Relaxed structures: amorphous Al38Hf33La29 oxide

A learned potential made each cell by melting and quenching, and DFT then relaxed it at 0 K.

A cell of the glass, with its volume free (Al15Hf13La11O65), relaxed in r2SCAN+rVV10:
104
Lattice="11.1197 0 0 0 11.1197 0 0 0 11.1197" pbc="T T T"
Hf 2.87 4.614 0.073
O 3.232 8.932 0.156
Hf 9.737 0.077 0.297
O 10.63 1.845 0.284
O 5.621 10.455 0.347
O 4.834 5.56 0.383
O 10.461 7.721 0.356
Al 4.121 7.236 0.528
O 2.432 6.502 0.612
O 8.112 9.63 0.838
O 6.013 1.796 1.042
Hf 5.517 3.717 1.128
O 7.529 4.374 1.265
Al 4.338 9.697 1.382
Hf 8.754 7.723 1.486
La 1.661 1.488 1.723
O 0.009 10.585 1.681
Hf 6.92 0.249 1.896
O 3.544 3.571 1.895
La 1.194 8.248 1.882
O 3.406 11.1 1.862
O 8.753 0.996 2
La 9.857 3.423 2.146
O 4.267 7.97 2.133
O 6.936 7.021 2.346
O 9.153 5.995 2.71
Al 7.404 5.277 2.809
O 5.825 9.759 2.792
O 9.87 8.575 2.974
Al 5.705 8.001 3.13
O 5.641 4.535 3.178
O 0.762 3.682 3.302
O 0.517 6.653 3.409
Al 10.546 10.508 3.384
O 6.635 0.988 3.732
O 10.893 1.231 3.743
O 2.691 1.899 3.786
Hf 3.69 3.775 3.914
O 8.098 3.988 3.964
Al 9.929 7.018 4.011
O 0.89 9.751 3.986
La 4.414 0.235 4.208
O 2.941 5.581 4.174
O 9.178 10.609 4.551
Hf 0.958 5.168 4.721
O 5.732 7.304 4.746
O 3.56 9.247 4.69
La 8.429 1.702 4.876
O 8.407 7.634 4.891
Hf 1.024 2.035 5.096
O 4.947 2.796 5.316
Al 1.998 9.768 5.277
Al 8.856 9.226 5.502
O 2.258 3.616 5.591
O 10.542 6.392 5.623
O 10.8 3.595 5.684
O 2.322 0.316 5.825
La 6.524 4.562 5.752
La 3.626 7.19 5.907
Al 6.97 7.647 5.925
O 7.214 9.358 6.312
O 5.137 0.364 6.453
O 1.677 8.616 6.545
O 10.152 8.927 6.607
O 1.587 5.928 6.682
Al 0.252 7.533 6.794
Al 4.733 2.027 6.892
O 0.432 1.28 7.031
O 8.195 3.357 6.957
O 4.401 4.894 6.986
O 6.8 6.421 7.101
O 7.937 0.691 7.187
Al 6.511 10.73 7.206
Al 2.091 0.856 7.524
Hf 10.069 4.114 7.513
Hf 2.497 4.351 7.619
O 3.159 2.274 7.694
O 4.106 7.656 8.078
La 9.997 10.802 8.074
O 5.79 2.193 8.27
O 9.438 5.695 8.51
O 0.703 3.89 8.601
O 0.316 7.622 8.58
Hf 7.75 2.24 8.77
O 5.939 10.366 8.807
O 9.762 2.636 8.917
O 2.608 11.032 8.871
La 5.431 5.887 8.996
La 2.395 8.694 9.103
O 8.475 8.82 9.133
O 3.08 5.239 9.304
Hf 9.739 7.359 9.583
O 7.246 3.956 9.773
O 8.212 0.643 10.022
La 4.524 0.994 10.032
O 10.85 10.353 10.006
Al 11.016 3.19 10.191
Hf 6.806 9.303 10.221
O 4.351 3.195 10.623
O 5.544 7.832 10.555
Al 8.304 4.861 10.82
O 8.187 6.62 10.871
O 1.45 3.253 11.118
O 9.966 4.374 11.079

A cell of the glass, with its volume free (Al15Hf12La11O63), relaxed in r2SCAN+rVV10:
101
Lattice="11.0206 0 0 0 11.0206 0 0 0 11.0206" pbc="T T T"
O 9.979 2.792 0.077
La 1.194 9.458 0.074
O 6.998 1.402 0.172
O 4.588 0.109 0.654
Al 3.329 6.785 0.664
Al 8.35 8.918 0.833
Hf 8.096 3.105 0.943
O 7.899 7.188 0.971
O 0.11 0.299 1.095
O 2.871 8.404 1.15
Hf 4.984 2.12 1.207
O 6.18 3.763 1.491
O 2.482 5.527 1.546
O 10.736 6.574 1.468
La 1.339 2.634 1.568
O 4.892 6.748 1.572
O 6.678 9.853 1.573
Al 9.037 6.33 1.993
O 8.758 4.592 2.141
O 3.543 2.86 2.24
O 9.011 9.923 2.26
O 8.772 1.492 2.354
Al 1.05 5.946 2.4
Al 7.502 0.112 2.633
Al 10.241 0.299 2.605
O 5.975 1.145 2.797
La 4.528 9.052 2.751
La 4.614 5.096 3.199
O 0.489 4.504 3.272
O 0.409 1.566 3.437
O 8.809 7.254 3.485
O 1.553 6.729 3.885
O 2.26 9.574 3.925
O 4.779 7.253 4.192
O 10.599 10.412 4.153
La 9.559 3.279 4.262
O 7.682 10.766 4.374
O 6.88 5.013 4.481
Hf 9.07 9.143 4.578
Hf 1.461 0.256 4.714
O 3.275 1.286 4.73
Al 8.077 6.246 4.733
Hf 5.459 1.129 4.769
O 2.933 4.515 4.751
O 4.945 10.204 4.847
Al 1.281 5.122 4.856
O 7.319 2.363 5.08
Hf 1.752 8.172 5.308
O 9.487 5.441 5.433
O 10.653 8.123 5.492
O 4.929 2.95 5.737
O 7.509 7.602 5.682
O 0.763 3.714 5.827
Al 6.383 4.002 5.893
Hf 2.884 2.967 5.97
Hf 5.451 7.223 6.057
O 9.807 1.908 6.161
Hf 8.16 0.792 6.307
O 1.116 6.256 6.349
O 1.374 1.455 6.425
Al 10.41 6.614 6.378
O 1.637 9.978 6.414
O 3.383 7.817 6.531
O 8.852 9.92 6.451
O 5.337 5.407 6.602
O 6.117 0.712 6.712
Al 0.043 2.697 7.125
La 4.432 10.106 7.198
O 7.381 3.883 7.355
O 5.848 8.491 7.606
O 2.864 3.919 7.786
O 9.583 6.768 7.868
Hf 1.45 0.114 8.083
O 10.24 3.891 8.212
O 8.231 1.03 8.324
O 3.374 1.2 8.306
La 8.077 8.595 8.266
La 2.601 6.307 8.356
Hf 8.512 5.084 8.522
O 0.674 1.95 8.724
La 6.259 2.194 8.728
O 7.246 6.517 9.029
O 10.997 10.288 9.017
O 2.738 9.965 9.267
O 5.426 10.922 9.401
Hf 2.668 2.805 9.456
Al 10.726 3.898 9.926
O 1.199 7.191 10.036
Al 3.758 0.208 10.05
La 9.567 0.593 10.132
O 7.639 3.914 10.109
O 3.986 6.308 10.119
O 9.853 5.424 10.214
O 4.527 2.897 10.317
O 1.382 3.999 10.414
O 7.774 9.85 10.393
Al 10.626 6.907 10.69
O 2.422 1.23 10.783
La 6.171 5.813 10.884
O 9.907 8.515 10.905
Al 6.295 10.711 10.988

A cell of the glass, with its volume free (Al13Hf13La11O62), relaxed in r2SCAN+rVV10:
99
Lattice="10.8724 0 0 0 10.8724 0 0 0 10.8724" pbc="T T T"
O 6.919 4.865 0.3
Hf 1.097 10.622 0.44
Hf 5.154 6.085 0.452
O 9.916 7.064 0.552
O 2.358 9.067 0.567
O 10.313 1.113 0.694
O 6.813 7.392 0.713
O 8.757 9.728 0.983
O 8.009 2.367 1.211
O 1.035 3.555 1.306
Al 5.755 0.751 1.356
O 4.051 4.605 1.37
O 1.45 6.436 1.41
Hf 10.79 5.193 1.567
O 4.679 10.198 1.645
O 2.024 1.046 1.732
Al 7.572 4.014 1.726
Al 9.753 8.422 1.688
O 4.769 2.044 2.072
O 0.256 9.487 2.112
Hf 8.845 0.747 2.253
O 4.724 7.098 2.262
Al 0.951 2.229 2.445
O 8.886 4.948 2.395
O 6.957 0.122 2.455
Al 4.748 3.72 2.67
La 2.532 7.939 2.751
La 6.597 8.507 2.76
O 6.427 3.974 3.039
O 8.995 7.694 3.046
O 10.199 2.159 3.053
La 3.623 0.54 3.617
O 0.26 5.146 3.65
Al 0.098 9.795 3.901
O 9.31 10.384 3.903
O 1.714 2.612 3.998
O 8.11 1.698 4.233
Hf 8.947 6.018 4.226
O 1.312 0.082 4.343
O 4.058 4.088 4.268
O 0.741 8.306 4.424
Hf 1.978 4.559 4.54
O 7.072 6.516 4.53
Al 9.561 2.655 4.606
O 2.683 6.431 4.622
O 4.074 9.219 4.661
O 8.847 4.115 5.244
La 6.495 3.06 5.347
La 4.916 6.323 5.26
O 6.87 9.129 5.258
O 5.798 0.671 5.376
Hf 7.904 10.851 5.421
Al 1.403 1.371 5.544
O 3.167 1.601 5.773
O 10.613 2.021 5.88
O 9.644 6.685 5.965
Hf 5.127 9.787 6.285
La 1.238 7.505 6.423
O 1.47 4.583 6.451
O 9.314 9.994 6.672
O 6.082 4.866 6.807
O 8.153 1.505 6.895
O 1.112 0.38 7.146
La 7.949 7.825 7.175
O 5.203 7.93 7.177
Al 3.954 1.786 7.314
O 3.456 5.986 7.462
Hf 10.013 0.837 7.577
La 10.11 4.651 7.555
O 5.588 2.369 7.725
O 6.662 10.194 7.683
O 3.967 0.03 7.75
Al 2.53 4.57 7.941
O 2.972 2.896 8.188
O 0.063 6.675 8.211
O 2.317 8.78 8.236
Al 2.25 10.51 8.229
Al 4.6 6.853 8.467
O 8.248 5.513 8.567
Hf 6.856 1.04 8.657
O 10.467 2.455 8.747
Hf 6.387 4.393 8.729
O 6.155 6.457 9.236
O 8.755 0.426 9.341
O 7.674 2.869 9.291
O 8.393 8.279 9.418
O 1.735 4.844 9.475
O 4.657 4.515 9.71
O 2.375 0.397 9.845
O 10.855 9.652 9.909
La 1.334 7.258 9.995
O 3.935 7.261 10.082
Al 9.114 9.717 10.098
La 4.288 9.626 10.329
O 5.901 0.683 10.447
Hf 9.359 2.564 10.408
Hf 8.202 6.454 10.393
La 2.902 3.166 10.637
O 9.657 4.507 10.753

A cell of the glass, with its volume free (Al15Hf12La11O63), relaxed in r2SCAN+rVV10:
101
Lattice="11.102 0 0 0 11.102 0 0 0 11.102" pbc="T T T"
Hf 9.054 3.604 0.122
La 5.413 1.451 0.247
O 8.378 5.621 0.191
O 5.84 5.371 0.317
O 2.714 8.937 0.412
O 7.391 10.315 0.408
O 10.706 4.763 0.612
Al 8.776 0.191 0.76
O 8.032 1.844 0.848
Hf 9.977 6.708 0.845
Al 3.425 7.438 1.068
O 0.992 0.365 1.308
Hf 6.08 9.083 1.342
O 10.904 8.423 1.488
Hf 2.879 10.713 1.47
O 7.964 7.621 1.557
O 4.891 10.594 1.604
O 10.562 2.48 1.838
O 2.046 3.718 1.828
Hf 6.921 5.898 1.912
O 5.025 7.354 1.865
O 8.006 4.129 2.087
O 2.439 6.736 2.282
O 9.482 11.008 2.315
Al 7.556 2.502 2.48
Hf 0.343 4.192 2.497
Al 10.937 0.856 2.56
O 5.89 2.094 2.684
O 10.924 6.169 2.797
O 3.198 1.012 3.048
O 2.24 9.53 3.122
Hf 1 7.927 3.165
La 8.839 8.947 3.373
O 6.484 9.188 3.399
O 8.461 1.952 3.841
O 6.303 5.757 3.811
La 3.933 6.132 3.99
O 0.449 0.628 4.227
Hf 4.703 1.733 4.274
O 8.777 6.82 4.296
O 10.968 3.658 4.44
O 10.829 8.646 4.608
Hf 2.319 10.992 4.563
O 4.227 3.661 4.671
Al 9.425 2.987 4.921
O 1.837 7.054 4.909
O 4.478 10.821 4.939
Al 7.929 0.924 5.231
O 4.174 8.137 5.266
Hf 5.808 9.319 5.368
O 8.022 10.287 5.368
O 6.367 1.632 5.595
Hf 7.568 5.972 5.553
La 10.809 6.028 5.601
O 8.607 4.251 5.722
O 2.834 1.475 5.789
O 9.394 1.613 6.091
O 1.854 9.921 6.242
Al 4.547 4.109 6.301
O 6.433 7.481 6.403
La 10.303 10.152 6.456
O 6.066 4.917 6.563
O 3.622 5.609 6.648
La 0.857 2.237 6.722
Hf 2.676 8.151 6.679
O 0.984 4.427 6.954
O 9.147 6.513 7.091
O 5.672 10.042 7.246
Al 5.318 6.438 7.445
O 4.546 2.912 7.55
O 1.297 7.03 7.591
Al 2.113 5.484 7.718
La 3.825 0.26 7.82
La 7.025 2.595 7.864
O 4.196 7.678 8.044
O 0.075 0.37 8.187
O 9.57 9.05 8.315
O 8.309 0.763 8.501
Al 9.24 7.34 8.635
O 2.234 2.073 8.71
O 2.608 9.388 8.819
Al 3.528 3.187 8.931
O 5.552 5.54 8.97
La 7.117 9.784 9.006
O 5.646 0.979 9.144
O 2.849 4.798 9.118
Al 9.879 0.959 9.213
O 7.632 7.192 9.316
O 7.706 3.907 9.701
Al 3.814 8.345 9.682
O 10.234 2.534 9.946
Al 7.056 5.626 9.984
O 10.398 7.239 10.066
La 0.491 9.35 10.105
Al 4.37 5.212 10.276
O 4.264 3.396 10.511
O 5.312 8.926 10.455
O 3.556 6.759 10.587
O 9.926 10.975 10.599
O 3.198 0.809 11.007
La 1.45 2.39 11.085

A cell of the glass, with its volume free (Al15Hf13La11O65), relaxed in r2SCAN+rVV10:
104
Lattice="11.0561 0 0 0 11.0561 0 0 0 11.0561" pbc="T T T"
La 0.181 1.63 0.054
O 0.859 10.462 0.116
Hf 0.772 5.774 0.163
O 1.479 3.768 0.432
O 9.341 3.352 0.577
O 5.209 0.204 0.654
Al 4.547 1.97 0.737
O 9.494 6.109 0.735
Hf 5.637 9.224 0.803
O 9.586 9.178 0.753
O 6.296 2.661 0.909
O 2.837 6.094 0.851
O 3.769 8.574 0.863
Al 0.255 8.983 0.902
La 5.598 5.094 1.018
O 2.824 1.535 1.075
O 6.831 7.58 1.2
O 4.055 3.501 1.832
O 8.1 1.11 1.945
O 7.602 4.642 2.14
Hf 9.624 4.628 2.248
O 0.48 5.732 2.172
La 2.612 10.601 2.161
Al 7.392 2.767 2.364
Hf 2.017 2.986 2.414
O 1.029 8.813 2.448
O 0.733 1.287 2.52
O 6.343 9.687 2.747
La 2.947 7.096 2.971
O 5.01 5.765 3.168
O 8.93 8.819 3.215
Hf 8.205 10.625 3.249
O 0.065 3.586 3.347
La 7.385 7.068 3.441
O 3.861 9.204 3.609
O 6.184 2.957 3.699
O 2.39 4.694 3.689
O 9.5 5.972 3.733
O 8.709 3.087 3.808
O 3.123 2.246 3.93
Al 0.657 5.289 3.946
Hf 4.352 3.87 3.951
Al 0.333 0.846 4.181
O 9.842 0.037 4.36
La 10.861 8.654 4.55
O 1.505 10.673 4.506
Hf 5.462 9.712 4.656
O 1.255 6.762 4.775
Al 10.108 3.187 5.005
O 7.201 10.839 4.961
Al 7.318 3.37 5.056
O 7.403 5.208 5.317
O 5.883 7.843 5.273
O 10.718 4.791 5.449
Al 9.193 5.814 5.547
O 8.807 7.561 5.52
O 4.342 0.032 5.557
O 0.129 1.904 5.605
O 4.277 4.948 5.692
Al 2.671 10.552 5.783
O 6.194 2.798 6.323
O 8.704 3.022 6.313
Hf 5.73 6.109 6.39
O 2.551 8.928 6.381
La 8.827 0.392 6.763
La 2.212 5.457 6.839
O 10.289 9.355 6.925
O 2.309 0.518 7.179
O 9.397 5.969 7.333
La 4.697 1.432 7.518
O 4.17 6.899 7.501
Hf 8.8 8.038 7.471
O 0.43 3.872 7.649
Al 3.69 8.618 7.64
Hf 1.028 1.97 7.658
Al 7.335 3.295 7.734
O 3 3.335 7.761
O 7.707 9.742 7.799
O 6.335 4.845 7.922
O 6.817 7.363 7.993
O 4.967 9.792 7.961
Al 10.037 4.608 8.207
O 7.059 1.621 8.441
O 10.615 0.84 8.498
Al 6.33 9.014 8.749
O 8.638 3.735 8.924
La 0.582 9.523 8.898
O 2.663 8.591 9.053
Al 6.097 6.12 9.193
O 9.552 8.008 9.319
O 2.087 5.647 9.394
O 1.69 2.077 9.546
Hf 2.92 3.705 9.765
O 10.494 5.128 9.809
O 4.588 5.398 9.939
O 5.355 7.814 9.944
O 4.476 2.483 10.064
O 7.448 5.793 10.312
Hf 3.374 7.171 10.296
O 7.074 9.577 10.38
Al 8.876 4.697 10.487
La 7.299 1.026 10.644
O 0.904 7.754 10.858
Hf 8.515 7.765 11.027

A cell of the glass, with its volume free (Al13Hf12La11O60), relaxed in r2SCAN+rVV10:
96
Lattice="10.8694 0 0 0 10.8694 0 0 0 10.8694" pbc="T T T"
O 7.03 2.461 0.034
O 0.632 10.697 0.249
O 1.972 3.819 0.36
O 9.689 7.123 0.393
O 5.394 8.238 0.462
O 8.262 9.54 0.669
O 2.856 1.407 1.013
O 10.754 2.194 1.016
La 5.22 5.884 1.271
Al 3.4 3.09 1.371
Hf 0.04 4.113 1.381
O 5.68 0.074 1.559
Hf 6.59 9.089 1.823
Hf 6.441 1.978 1.942
O 0.94 6.011 1.908
Al 0.732 10.386 1.942
Al 10.399 7.101 2.061
O 8.205 1.128 2.204
O 0.383 8.635 2.219
O 9.244 4.682 2.293
O 3.631 4.546 2.511
O 7.025 7.141 2.494
O 4.497 2.32 2.582
O 6.44 3.989 2.753
O 2.285 10.108 2.768
O 10.611 0.3 3.144
O 1.106 3.707 3.167
O 5.051 8.927 3.295
Al 8.918 0.038 3.354
Al 8.011 4.366 3.444
O 7.861 9.478 3.536
Hf 2.202 5.362 3.629
Al 1.601 8.663 3.555
La 4.158 0.23 3.742
O 9.849 6.984 3.73
O 2.77 7.351 3.699
O 6.225 1.479 4.042
Hf 7.981 7.395 4.231
Hf 4.92 3.448 4.343
O 8.424 2.994 4.461
La 10.733 2.473 4.614
O 7.673 5.501 4.833
O 4.156 5.376 4.927
Hf 4.53 7.811 4.94
O 8.66 0.364 5.073
O 0.905 8.797 5.14
O 3.609 2.221 5.176
O 6.434 8.257 5.386
Al 7.335 1.643 5.463
Al 7.524 9.73 5.482
O 1.656 5.223 5.574
O 3.527 9.422 5.647
O 6.245 3.229 5.867
O 8.842 8.579 5.919
O 9.973 4.492 6.133
La 10.603 6.863 6.249
O 6.578 0.096 6.395
Hf 8.029 4.076 6.41
Al 2.019 8.962 6.485
O 0.787 1.874 6.556
O 8.519 2.191 6.865
Hf 3.147 5.656 6.944
O 4.519 7.101 6.901
O 1.938 7.361 7.207
La 9.863 0.091 7.341
La 3.008 1.312 7.368
O 1.314 10.09 7.595
La 0.091 3.67 8.117
Al 6.37 0.199 8.201
O 4.458 4.523 8.298
O 7.722 4.401 8.389
O 10.048 6.144 8.407
O 5.538 1.745 8.513
O 1.923 5.158 8.535
O 8.011 0.021 8.811
O 5.27 9.837 8.853
O 2.355 2.812 8.956
La 5.525 7.505 9.013
O 10.647 1.507 9.165
O 10.361 9.191 9.321
O 2.435 0.349 9.446
Hf 6.006 3.491 9.41
O 7.87 7.596 9.375
Al 1.148 9.911 9.463
Al 3.178 4.363 9.693
Hf 8.627 5.726 9.79
La 1.256 6.773 10.071
O 2.296 8.704 10.076
Al 9.028 8.561 10.289
O 10.132 4.475 10.396
O 6.634 5.372 10.412
O 3.578 6.062 10.383
Hf 1.419 1.783 10.534
La 8.964 0.959 10.766
O 4.493 3.572 10.843
La 3.946 10.24 10.853
